Relaxed crystal structures

BaCuAs2 (Cmcm), relaxed in r2SCAN+rVV10:
{"group": "Cmcm", "cell": {"a": 4.685, "b": 16.966, "c": 4.524}, "sites": [["Ba", "4c", 0, 0.1051, 0.25], ["Cu", "4c", 0, 0.3134, 0.25], ["As", "4c", 0, 0.4628, 0.25], ["As", "4c", 0, 0.7501, 0.25]]}

Ba3PdAs2 (Pnma), relaxed in r2SCAN+rVV10:
{"group": "Pnma", "cell": {"a": 12.874, "b": 4.675, "c": 12.469}, "sites": [["Ba", "4c", 0.0547, 0.25, 0.1225], ["Ba", "4c", 0.218, 0.25, 0.8], ["Ba", "4c", 0.3814, 0.25, 0.0525], ["Pd", "4c", 0.1233, 0.25, 0.3646], ["As", "4c", 0.3003, 0.25, 0.4855], ["As", "4c", 0.4747, 0.25, 0.8112]]}

Hf2CuAs (P21/m), relaxed in r2SCAN+rVV10:
{"group": "P2_1/m", "cell": {"a": 5.289, "b": 3.668, "c": 7.568, "beta": 110.39}, "sites": [["Hf", "2e", 0.2158, 0.25, 0.4238], ["Hf", "2e", 0.7282, 0.25, 0.9291], ["Cu", "2e", 0.133, 0.25, 0.7897], ["As", "2e", 0.6334, 0.25, 0.2902]]}

Sc5As4Te (P63/mmc), relaxed in r2SCAN+rVV10:
{"group": "P6_3/mmc", "cell": {"a": 3.911, "c": 32.022}, "sites": [["Sc", "2a", 0, 0, 0], ["Sc", "4f", "1/3", "2/3", 0.5955], ["Sc", "4f", "1/3", "2/3", 0.19], ["As", "4f", "1/3", "2/3", 0.0485], ["As", "4e", 0, 0, 0.1457], ["Te", "2d", "1/3", "2/3", 0.75]]}

Li2BaAs (P4/nmm), relaxed in r2SCAN+rVV10:
{"group": "P4/nmm", "origin": 2, "cell": {"a": 4.57, "c": 10.323}, "sites": [["Li", "2a", 0.75, 0.25, 0], ["Li", "2c", 0.25, 0.25, 0.3967], ["Ba", "2c", 0.25, 0.25, 0.7713], ["As", "2c", 0.25, 0.25, 0.1425]]}
